Relaxed crystal structures

TiVON (P4/mmm), relaxed in r2SCAN:
{"group": "P4/mmm", "cell": {"a": 2.995, "c": 4.245}, "sites": [["Ti", "1a", 0, 0, 0], ["N", "1c", 0.5, 0.5, 0], ["V", "1d", 0.5, 0.5, 0.5], ["O", "1b", 0, 0, 0.5]]}

LiTiOF (Pc), relaxed in r2SCAN:
{"group": "Pc", "cell": {"a": 5.114, "b": 5.969, "c": 5.411, "beta": 110.81}, "sites": [["Li", "2a", 0, 0.122, 0], ["Li", "2a", 0.4783, 0.3637, 0.9785], ["Ti", "2a", 0.4712, 0.1374, 0.5157], ["Ti", "2a", 0.9357, 0.3612, 0.524], ["O", "2a", 0.2229, 0.1204, 0.7714], ["O", "2a", 0.7069, 0.3878, 0.7681], ["F", "2a", 0.1964, 0.3723, 0.2644], ["F", "2a", 0.7262, 0.119, 0.2305]]}

LiTiOF (Cc), no spin, relaxed in r2SCAN:
{"group": "Cc", "cell": {"a": 5.994, "b": 5.956, "c": 4.741, "beta": 119.02}, "sites": [["Li", "4a", 0, 0.1099, 0], ["Ti", "4a", 0.0264, 0.4071, 0.5573], ["O", "4a", 0.2881, 0.3554, 0.04], ["F", "4a", 0.2357, 0.1245, 0.5093]]}

Li3Ti5O8 (C2), relaxed in r2SCAN:
{"group": "C2", "cell": {"a": 5.859, "b": 5.819, "c": 8.329, "beta": 91.11}, "sites": [["Li", "2a", 0, 0, 0], ["Li", "4c", 0.2413, 0.248, 0.7636], ["Ti", "2a", 0, 0.5024, 0], ["Ti", "2b", 0, 0.5189, 0.5], ["Ti", "2b", 0, 0.9737, 0.5], ["Ti", "4c", 0.2406, 0.7482, 0.747], ["O", "4c", 0.0065, 0.4967, 0.2495], ["O", "4c", 0.0078, 0.9985, 0.2506], ["O", "4c", 0.2311, 0.2458, 0.5105], ["O", "4c", 0.2497, 0.7501, 0.9988]]}
